Relaxed surfaces of MgPd2Sb (Fm-3m)

Miller indices refer to the conventional cell with roughly a = 6.4 Å. A slab's termination, or an adsorbate's site, needn't be the most stable one. Unless it was free, the lattice is the bulk crystal's, which may come from another functional.

A (111) slab with Pd6Sb3 beyond the crystal's formula (MgPd8Sb4), relaxed in r2SCAN+rVV10:
13
Lattice="4.5701 0 0 -2.285 3.9578 0 0 0 27.3801" pbc="T T F"
Sb 0 2.639 8.388
Pd 2.285 1.319 8.986
Pd 0 0 9.934
Pd 0 2.639 11.083
Sb 2.285 1.319 11.668
Pd 0 0 12.907
Mg 0 2.639 13.69
Pd 2.285 1.319 14.473
Sb 0 0 15.712
Pd 0 2.639 16.297
Pd 2.285 1.319 17.446
Pd 0 0 18.394
Sb 0 2.639 18.992
